Relaxed structures from a DFT study of Ni(CH3NC(CH2)NCH3)(Me-amd) adsorbed on Si-terminated NiSi2(111)

They can include metastable forms and reference structures, such as a clean host or a free molecule. Learned potentials proposed many of the starting structures, and made any amorphous part.

A slab (C8H17N4Ni49Si96), relaxed in rev-vdW-DF2 with the first 72 atoms held:
174
Lattice="13.3188 0 0 -6.6594 11.5344 0 0 0 30" pbc="T T F"
Si 2.22 0 6
Si 8.879 0 6
Si -1.11 1.922 6
Si 5.549 1.922 6
Si 2.22 3.845 6
Si 8.879 3.845 6
Si -1.11 5.767 6
Si 5.55 5.767 6
Si -4.44 7.69 6
Si 2.22 7.69 6
Si -1.11 9.612 6
Si 5.55 9.612 6
Ni 4.44 0 6.785
Ni 11.099 0 6.785
Ni 1.11 1.922 6.785
Ni 7.769 1.922 6.785
Ni -2.22 3.845 6.785
Ni 4.44 3.845 6.785
Ni 1.11 5.767 6.785
Ni 7.769 5.767 6.785
Ni -2.22 7.69 6.785
Ni 4.44 7.69 6.785
Ni -5.549 9.612 6.785
Ni 1.11 9.612 6.785
Si 0 0 7.57
Si 6.659 0 7.57
Si 3.33 1.922 7.57
Si 9.989 1.922 7.57
Si 0 3.845 7.57
Si 6.659 3.845 7.57
Si -3.33 5.767 7.57
Si 3.33 5.767 7.57
Si 0 7.69 7.57
Si 6.659 7.69 7.57
Si -3.33 9.612 7.57
Si 3.33 9.612 7.57
Si 4.44 0 9.139
Si 11.099 0 9.139
Si 1.11 1.922 9.139
Si 7.769 1.922 9.139
Si -2.22 3.845 9.139
Si 4.44 3.845 9.139
Si 1.11 5.767 9.139
Si 7.769 5.767 9.139
Si -2.22 7.69 9.139
Si 4.44 7.69 9.139
Si -5.549 9.612 9.139
Si 1.11 9.612 9.139
Ni 0 0 9.924
Ni 6.659 0 9.924
Ni 3.33 1.922 9.924
Ni 9.989 1.922 9.924
Ni 0 3.845 9.924
Ni 6.659 3.845 9.924
Ni -3.33 5.767 9.924
Ni 3.33 5.767 9.924
Ni 0 7.69 9.924
Ni 6.659 7.69 9.924
Ni -3.33 9.612 9.924
Ni 3.33 9.612 9.924
Si 2.22 0 10.709
Si 8.879 0 10.709
Si -1.11 1.922 10.709
Si 5.549 1.922 10.709
Si 2.22 3.845 10.709
Si 8.879 3.845 10.709
Si -1.11 5.767 10.709
Si 5.55 5.767 10.709
Si -4.44 7.69 10.709
Si 2.22 7.69 10.709
Si -1.11 9.612 10.709
Si 5.55 9.612 10.709
Si 0.016 0.002 12.277
Si 6.657 0.006 12.283
Si 3.347 1.938 12.287
Si 9.994 1.928 12.28
Si 0.024 3.86 12.287
Si 6.651 3.851 12.277
Si -3.319 5.786 12.285
Si 3.325 5.782 12.277
Si 0.008 7.707 12.274
Si 6.66 7.702 12.282
Si -3.313 9.636 12.275
Si 3.331 9.608 12.283
Ni -1.092 1.922 13.033
Ni 8.872 3.851 13.044
Ni -1.089 5.793 13.047
Ni 5.533 5.771 13.045
Ni -4.426 7.724 13.044
Ni 2.219 11.531 13.047
Ni 2.234 0.013 13.056
Ni 5.562 1.93 13.087
Ni 2.246 3.861 13.084
Ni 2.208 7.691 13.088
Ni -1.105 9.616 13.083
Ni 5.552 9.617 13.069
Si 11.1 0.003 13.827
Si 1.126 1.927 13.837
Si -2.21 3.859 13.787
Si 7.764 5.788 13.758
Si 4.442 0.006 13.875
Si 7.782 1.92 13.861
Si 4.461 3.848 13.914
Si 1.11 5.759 13.9
Si -2.22 7.688 13.873
Si 4.433 7.69 13.86
Si -5.548 9.638 13.864
Si 1.107 9.616 13.87
Si -1.092 1.943 15.408
Si 8.851 3.873 15.434
Si -1.086 5.786 15.449
Si 5.519 5.79 15.443
Si -4.458 7.753 15.432
Si 2.211 11.515 15.426
Si 2.248 0.024 15.461
Si 5.581 1.923 15.5
Si 2.274 3.845 15.485
Si 2.196 7.676 15.479
Si -1.125 9.607 15.474
Si 5.547 9.616 15.476
Ni -2.245 3.896 16.038
Ni 7.728 5.834 15.998
Ni 11.093 0.017 16.109
Ni 1.132 1.94 16.127
Ni 4.454 0.002 16.189
Ni 7.828 1.923 16.171
Ni 4.52 3.846 16.247
Ni 1.113 5.727 16.232
Ni -2.247 7.679 16.187
Ni 4.407 7.699 16.167
Ni 1.09 9.602 16.182
Ni -5.561 9.672 16.17
Si 6.685 0.025 16.914
Si 3.324 1.932 16.949
Si 10.086 1.973 16.875
Si -0.103 3.774 16.945
Si 3.35 5.756 16.935
Si 9.871 5.772 16.883
Si -0.022 7.67 16.929
Si 6.664 7.697 16.888
Si -3.353 9.618 16.93
Si 3.329 9.646 16.898
Si -0.025 0.093 16.98
Si 6.815 3.901 17
Ni 11.554 2.981 18.365
N 9.597 5.447 18.636
N 13.095 0.069 18.765
H 5.434 9.758 18.795
C 7.481 4.163 18.871
C 8.97 4.232 18.965
H 7.021 5.11 19.191
H -1.625 5.351 19.154
H 8.469 1.487 19.316
N 9.746 3.22 19.312
H -2.446 6.913 19.415
H 7.097 9.655 19.43
C 6.197 10.291 19.386
H 7.071 3.329 19.456
C -2.575 5.823 19.477
C 0.136 1.084 19.638
N -0.412 2.271 19.575
C 9.153 2.05 19.973
H 1.156 3.594 20.157
H 9.966 1.376 20.276
H -0.497 4.189 20.43
H 5.787 10.424 20.398
H 2.044 1.462 20.534
C 0.139 3.299 20.469
H -2.772 5.531 20.519
H -5.073 11.281 20.515
C 1.203 0.762 20.659
H 8.597 2.359 20.874
H 0.178 2.952 21.513
H 0.846 0.863 21.696

A slab (C8H17N4Ni49Si96), relaxed in rev-vdW-DF2 with the first 72 atoms held:
174
Lattice="13.3188 0 0 -6.6594 11.5344 0 0 0 30" pbc="T T F"
Si 2.22 0 6
Si 8.879 0 6
Si -1.11 1.922 6
Si 5.549 1.922 6
Si 2.22 3.845 6
Si 8.879 3.845 6
Si -1.11 5.767 6
Si 5.55 5.767 6
Si -4.44 7.69 6
Si 2.22 7.69 6
Si -1.11 9.612 6
Si 5.55 9.612 6
Ni 4.44 0 6.785
Ni 11.099 0 6.785
Ni 1.11 1.922 6.785
Ni 7.769 1.922 6.785
Ni -2.22 3.845 6.785
Ni 4.44 3.845 6.785
Ni 1.11 5.767 6.785
Ni 7.769 5.767 6.785
Ni -2.22 7.69 6.785
Ni 4.44 7.69 6.785
Ni -5.549 9.612 6.785
Ni 1.11 9.612 6.785
Si 0 0 7.57
Si 6.659 0 7.57
Si 3.33 1.922 7.57
Si 9.989 1.922 7.57
Si 0 3.845 7.57
Si 6.659 3.845 7.57
Si -3.33 5.767 7.57
Si 3.33 5.767 7.57
Si 0 7.69 7.57
Si 6.659 7.69 7.57
Si -3.33 9.612 7.57
Si 3.33 9.612 7.57
Si 4.44 0 9.139
Si 11.099 0 9.139
Si 1.11 1.922 9.139
Si 7.769 1.922 9.139
Si -2.22 3.845 9.139
Si 4.44 3.845 9.139
Si 1.11 5.767 9.139
Si 7.769 5.767 9.139
Si -2.22 7.69 9.139
Si 4.44 7.69 9.139
Si -5.549 9.612 9.139
Si 1.11 9.612 9.139
Ni 0 0 9.924
Ni 6.659 0 9.924
Ni 3.33 1.922 9.924
Ni 9.989 1.922 9.924
Ni 0 3.845 9.924
Ni 6.659 3.845 9.924
Ni -3.33 5.767 9.924
Ni 3.33 5.767 9.924
Ni 0 7.69 9.924
Ni 6.659 7.69 9.924
Ni -3.33 9.612 9.924
Ni 3.33 9.612 9.924
Si 2.22 0 10.709
Si 8.879 0 10.709
Si -1.11 1.922 10.709
Si 5.549 1.922 10.709
Si 2.22 3.845 10.709
Si 8.879 3.845 10.709
Si -1.11 5.767 10.709
Si 5.55 5.767 10.709
Si -4.44 7.69 10.709
Si 2.22 7.69 10.709
Si -1.11 9.612 10.709
Si 5.55 9.612 10.709
Si 0.015 0.021 12.281
Si 6.656 0.022 12.288
Si 3.334 1.932 12.277
Si 10.003 1.949 12.28
Si -0.001 3.845 12.288
Si 6.666 3.859 12.281
Si -3.328 5.783 12.276
Si 3.344 5.767 12.275
Si -0.005 7.695 12.285
Si 6.684 7.695 12.285
Si -3.334 9.626 12.271
Si 3.346 9.627 12.282
Ni 8.895 0.029 13.025
Ni 2.234 7.687 13.04
Ni -1.132 9.623 13.04
Ni 5.576 9.626 13.037
Ni 2.229 0.012 13.079
Ni -1.109 1.923 13.088
Ni 5.542 1.946 13.079
Ni 2.228 3.845 13.054
Ni 8.887 3.867 13.056
Ni -1.123 5.767 13.061
Ni 5.56 5.774 13.069
Ni -4.415 7.702 13.095
Si 7.776 1.94 13.827
Si 1.105 5.765 13.809
Si 4.453 7.703 13.816
Si 1.107 9.623 13.76
Si 4.441 0.011 13.873
Si 1.112 1.93 13.87
Si 11.093 3.842 13.881
Si 4.432 3.867 13.902
Si 7.779 5.774 13.874
Si -2.195 7.692 13.905
Si -5.537 9.618 13.87
Si 4.44 11.524 13.86
Si 8.871 0.031 15.423
Si 2.217 3.839 15.448
Si 2.228 7.677 15.417
Si -1.137 9.641 15.424
Si 5.604 9.613 15.418
Si 2.235 0.012 15.469
Si 12.198 1.895 15.501
Si 5.531 1.984 15.473
Si 8.873 3.875 15.459
Si -1.123 5.741 15.459
Si 5.572 5.78 15.471
Si -4.389 7.698 15.489
Ni 1.093 9.609 16
Ni 7.754 1.963 16.109
Ni 1.102 5.758 16.075
Ni 4.459 7.717 16.091
Ni 4.452 0.038 16.194
Ni 1.112 1.915 16.18
Ni 11.075 3.801 16.185
Ni 4.415 3.91 16.234
Ni 7.792 5.796 16.188
Ni -2.151 7.691 16.244
Ni -5.502 9.617 16.184
Ni 4.424 11.474 16.157
Si 3.332 1.954 16.923
Si 6.674 3.848 16.947
Si 0.009 3.866 16.889
Si -3.297 5.754 16.939
Si 6.644 7.707 16.899
Si -3.281 9.624 16.94
Si 3.225 9.559 16.914
Si 0.042 11.531 16.875
Si 6.636 11.514 16.916
Si 9.921 1.845 17.002
Si 3.277 5.884 16.988
Si 0.122 7.763 16.961
Ni 1.508 10.548 18.228
N 0.784 7.624 18.689
N 2.76 8.987 18.719
N 9.992 1.689 18.798
H 12.088 1.79 18.842
C 2.154 7.726 18.86
C 2.96 6.532 18.986
H 0.299 5.557 19.14
C 11.233 2.154 19.435
H 2.459 5.668 19.434
H 3.971 6.66 19.384
H -0.98 6.766 19.405
H 4.794 8.622 19.357
N 8.156 0.415 19.529
H 11.309 3.253 19.497
C 0.103 6.588 19.486
H 4.188 10.287 19.529
C 8.919 1.472 19.65
C 3.91 9.228 19.623
H 6.222 1.093 20.123
H -0.155 10.875 20.25
C 6.968 0.325 20.391
H 11.327 1.72 20.443
H 0.404 6.683 20.541
H 7.624 2.893 20.592
H 9.336 3.36 20.612
C 8.651 2.512 20.711
H 3.617 9.019 20.663
H 7.228 0.44 21.455
H 8.733 2.107 21.732

A slab (C8H17N4Ni49Si96), relaxed in rev-vdW-DF2 with the first 72 atoms held:
174
Lattice="13.3188 0 0 -6.6594 11.5344 0 0 0 30" pbc="T T F"
Si 2.22 0 6
Si 8.879 0 6
Si -1.11 1.922 6
Si 5.549 1.922 6
Si 2.22 3.845 6
Si 8.879 3.845 6
Si -1.11 5.767 6
Si 5.55 5.767 6
Si -4.44 7.69 6
Si 2.22 7.69 6
Si -1.11 9.612 6
Si 5.55 9.612 6
Ni 4.44 0 6.785
Ni 11.099 0 6.785
Ni 1.11 1.922 6.785
Ni 7.769 1.922 6.785
Ni -2.22 3.845 6.785
Ni 4.44 3.845 6.785
Ni 1.11 5.767 6.785
Ni 7.769 5.767 6.785
Ni -2.22 7.69 6.785
Ni 4.44 7.69 6.785
Ni -5.549 9.612 6.785
Ni 1.11 9.612 6.785
Si 0 0 7.57
Si 6.659 0 7.57
Si 3.33 1.922 7.57
Si 9.989 1.922 7.57
Si 0 3.845 7.57
Si 6.659 3.845 7.57
Si -3.33 5.767 7.57
Si 3.33 5.767 7.57
Si 0 7.69 7.57
Si 6.659 7.69 7.57
Si -3.33 9.612 7.57
Si 3.33 9.612 7.57
Si 4.44 0 9.139
Si 11.099 0 9.139
Si 1.11 1.922 9.139
Si 7.769 1.922 9.139
Si -2.22 3.845 9.139
Si 4.44 3.845 9.139
Si 1.11 5.767 9.139
Si 7.769 5.767 9.139
Si -2.22 7.69 9.139
Si 4.44 7.69 9.139
Si -5.549 9.612 9.139
Si 1.11 9.612 9.139
Ni 0 0 9.924
Ni 6.659 0 9.924
Ni 3.33 1.922 9.924
Ni 9.989 1.922 9.924
Ni 0 3.845 9.924
Ni 6.659 3.845 9.924
Ni -3.33 5.767 9.924
Ni 3.33 5.767 9.924
Ni 0 7.69 9.924
Ni 6.659 7.69 9.924
Ni -3.33 9.612 9.924
Ni 3.33 9.612 9.924
Si 2.22 0 10.709
Si 8.879 0 10.709
Si -1.11 1.922 10.709
Si 5.549 1.922 10.709
Si 2.22 3.845 10.709
Si 8.879 3.845 10.709
Si -1.11 5.767 10.709
Si 5.55 5.767 10.709
Si -4.44 7.69 10.709
Si 2.22 7.69 10.709
Si -1.11 9.612 10.709
Si 5.55 9.612 10.709
Si 0.016 0.011 12.281
Si 6.656 0.013 12.283
Si 3.33 1.933 12.279
Si 9.999 1.947 12.281
Si 0.007 3.854 12.277
Si 6.659 3.866 12.276
Si -3.327 5.778 12.281
Si 3.338 5.773 12.281
Si 0.002 7.689 12.286
Si 6.674 7.691 12.274
Si -3.319 9.622 12.286
Si 3.336 9.616 12.285
Ni 8.882 0.024 13.02
Ni 5.571 9.608 13.035
Ni 2.228 0.011 13.072
Ni -1.093 1.934 13.054
Ni 5.545 1.946 13.054
Ni 2.221 3.85 13.068
Ni 8.873 3.861 13.06
Ni -1.112 5.763 13.071
Ni 5.554 5.782 13.083
Ni -4.433 7.698 13.075
Ni 2.225 7.687 13.065
Ni -1.1 9.614 13.075
Si 11.11 -0.001 13.79
Si 7.764 1.931 13.837
Si 1.128 9.625 13.814
Si 4.449 0.009 13.854
Si 1.115 1.924 13.872
Si 11.093 3.834 13.862
Si 4.435 3.856 13.868
Si 1.109 5.764 13.851
Si 7.772 5.777 13.876
Si -2.212 7.688 13.859
Si 4.443 7.703 13.862
Si -5.54 9.621 13.87
Si 8.893 0.034 15.395
Si 5.529 1.968 15.441
Si 8.858 3.869 15.446
Si 5.6 9.59 15.421
Si 2.235 0.009 15.485
Si -1.099 1.928 15.457
Si 2.219 3.844 15.456
Si -1.13 5.719 15.462
Si 5.551 5.783 15.473
Si -4.424 7.71 15.463
Si 2.221 7.666 15.452
Si -1.085 9.612 15.468
Ni 4.475 11.502 16.032
Ni 7.755 1.932 16.134
Ni 1.179 9.643 16.091
Ni 4.47 0.016 16.15
Ni 1.115 1.922 16.171
Ni 11.066 3.811 16.178
Ni 4.433 3.869 16.184
Ni 1.093 5.754 16.151
Ni 7.771 5.797 16.192
Ni -2.196 7.678 16.163
Ni 4.436 7.709 16.179
Ni -5.538 9.632 16.186
Si 3.338 1.915 16.929
Si 9.975 1.87 16.903
Si -0.014 3.836 16.933
Si 6.67 3.837 16.922
Si -3.314 5.765 16.914
Si 3.312 5.784 16.937
Si 0.022 7.701 16.901
Si 6.652 7.723 16.932
Si -3.29 9.614 16.919
Si 3.365 9.645 16.891
Si 0.023 11.533 16.905
Si 6.601 11.526 17.017
C 1.244 9.704 18.186
Ni 10.274 0.179 18.344
N 0.431 10.863 18.454
C 0.597 8.371 18.61
N 2.699 9.865 18.559
N -0.006 0.079 18.841
H 1.31 7.642 19.025
H -5.27 10.068 19.078
H 2.119 0.151 19.237
H -0.221 8.517 19.333
N 11.373 1.216 19.49
C -5.441 11.082 19.461
C 12.677 1.084 19.559
H 11.032 3.31 19.738
H 3.167 8.084 19.672
H 6.272 0.705 19.791
C 3.222 9.184 19.756
C 0.318 11.394 19.796
H 4.281 9.455 19.874
H 1.249 1.982 20.09
H 9.658 2.247 20.113
H 7.951 0.228 20.174
C 10.747 2.344 20.191
H -0.157 3.04 20.316
C 0.2 2.005 20.407
H -0.063 10.631 20.499
H -5.567 11.02 20.552
H 2.67 9.507 20.652
H 11.021 2.353 21.258
H 0.154 1.733 21.476

A slab (C8H17N4Ni49Si96), relaxed in rev-vdW-DF2 with the first 72 atoms held:
174
Lattice="13.3188 0 0 -6.6594 11.5344 0 0 0 30" pbc="T T F"
Si 2.22 0 6
Si 8.879 0 6
Si -1.11 1.922 6
Si 5.549 1.922 6
Si 2.22 3.845 6
Si 8.879 3.845 6
Si -1.11 5.767 6
Si 5.55 5.767 6
Si -4.44 7.69 6
Si 2.22 7.69 6
Si -1.11 9.612 6
Si 5.55 9.612 6
Ni 4.44 0 6.785
Ni 11.099 0 6.785
Ni 1.11 1.922 6.785
Ni 7.769 1.922 6.785
Ni -2.22 3.845 6.785
Ni 4.44 3.845 6.785
Ni 1.11 5.767 6.785
Ni 7.769 5.767 6.785
Ni -2.22 7.69 6.785
Ni 4.44 7.69 6.785
Ni -5.549 9.612 6.785
Ni 1.11 9.612 6.785
Si 0 0 7.57
Si 6.659 0 7.57
Si 3.33 1.922 7.57
Si 9.989 1.922 7.57
Si 0 3.845 7.57
Si 6.659 3.845 7.57
Si -3.33 5.767 7.57
Si 3.33 5.767 7.57
Si 0 7.69 7.57
Si 6.659 7.69 7.57
Si -3.33 9.612 7.57
Si 3.33 9.612 7.57
Si 4.44 0 9.139
Si 11.099 0 9.139
Si 1.11 1.922 9.139
Si 7.769 1.922 9.139
Si -2.22 3.845 9.139
Si 4.44 3.845 9.139
Si 1.11 5.767 9.139
Si 7.769 5.767 9.139
Si -2.22 7.69 9.139
Si 4.44 7.69 9.139
Si -5.549 9.612 9.139
Si 1.11 9.612 9.139
Ni 0 0 9.924
Ni 6.659 0 9.924
Ni 3.33 1.922 9.924
Ni 9.989 1.922 9.924
Ni 0 3.845 9.924
Ni 6.659 3.845 9.924
Ni -3.33 5.767 9.924
Ni 3.33 5.767 9.924
Ni 0 7.69 9.924
Ni 6.659 7.69 9.924
Ni -3.33 9.612 9.924
Ni 3.33 9.612 9.924
Si 2.22 0 10.709
Si 8.879 0 10.709
Si -1.11 1.922 10.709
Si 5.549 1.922 10.709
Si 2.22 3.845 10.709
Si 8.879 3.845 10.709
Si -1.11 5.767 10.709
Si 5.55 5.767 10.709
Si -4.44 7.69 10.709
Si 2.22 7.69 10.709
Si -1.11 9.612 10.709
Si 5.55 9.612 10.709
Si 0.013 0 12.276
Si 6.666 0.012 12.277
Si 3.328 1.936 12.28
Si 9.996 1.933 12.275
Si 0.013 3.861 12.287
Si 6.651 3.858 12.268
Si -3.331 5.785 12.287
Si 3.346 5.781 12.281
Si 0.01 7.702 12.287
Si 6.669 7.699 12.28
Si -3.325 9.622 12.29
Si 3.341 9.624 12.278
Ni -1.092 1.917 13.044
Ni 8.856 3.853 13.036
Ni 2.22 0.013 13.074
Ni 8.888 0.014 13.06
Ni 5.545 1.933 13.053
Ni 2.23 3.863 13.068
Ni -1.107 5.789 13.07
Ni 5.567 5.776 13.085
Ni -4.441 7.701 13.062
Ni 2.237 7.701 13.056
Ni -1.1 9.626 13.054
Ni 5.559 9.614 13.069
Si 11.091 3.845 13.746
Si 4.441 0.003 13.843
Si 7.758 1.929 13.842
Si 1.114 9.617 13.843
Si 4.448 11.533 13.848
Si 1.115 1.938 13.872
Si 4.445 3.853 13.865
Si 1.113 5.784 13.859
Si 7.79 5.779 13.892
Si -2.227 7.712 13.873
Si 4.447 7.692 13.863
Si -5.539 9.616 13.879
Si 8.898 0.019 15.437
Si -1.096 1.909 15.434
Si 5.538 1.935 15.428
Si 8.858 3.832 15.424
Si 2.241 7.692 15.445
Si 2.221 0.019 15.481
Si 2.244 3.868 15.468
Si -1.114 5.78 15.49
Si 5.589 5.776 15.47
Si -4.427 7.705 15.501
Si -1.098 9.609 15.457
Si 5.572 9.611 15.452
Ni 11.071 3.802 15.976
Ni 4.446 0.005 16.13
Ni 1.139 9.626 16.137
Ni 7.748 1.923 16.153
Ni 1.115 1.964 16.181
Ni 4.467 3.86 16.179
Ni 1.106 5.787 16.16
Ni 7.824 5.765 16.219
Ni -2.225 7.713 16.16
Ni 4.464 7.686 16.176
Ni -5.536 9.63 16.185
Ni 4.454 11.525 16.155
Si 6.647 0.003 16.839
Si 0.005 0.034 16.902
Si 3.332 1.929 16.916
Si 9.988 1.941 16.875
Si -0.078 3.877 16.923
Si 6.686 3.854 16.909
Si 3.317 5.778 16.908
Si 6.69 7.693 16.921
Si 3.338 9.617 16.887
Si -3.234 5.669 16.964
Si 0.002 7.735 16.957
Si -3.307 9.636 17.056
N -2.745 5.498 18.704
C -0.757 3.972 18.776
H -1.468 3.139 18.865
Ni -0.967 8.079 18.889
N -3.389 9.961 18.861
C -1.395 5.292 19.018
H -5.366 9.318 19.106
H 1.361 5.778 19.282
N -1.122 9.908 19.343
H 0.097 3.808 19.447
H 8.77 6.295 19.404
H -3.214 7.485 19.434
H -5.165 11.046 19.437
N -0.7 6.316 19.482
C -4.684 10.057 19.545
C -2.294 10.478 19.518
C -3.472 6.421 19.596
H 0.958 10.044 19.551
H 6.785 0.059 19.816
H 4.792 0.99 19.904
C 0.059 10.505 19.978
C 0.632 6.085 20.052
C 4.213 0.173 20.368
H 3.172 0.502 20.433
H 0.988 7.019 20.505
H -3.255 6.163 20.644
H -4.562 9.826 20.615
H 0.595 5.313 20.839
H 0.047 10.312 21.066
H 4.611 0.023 21.383
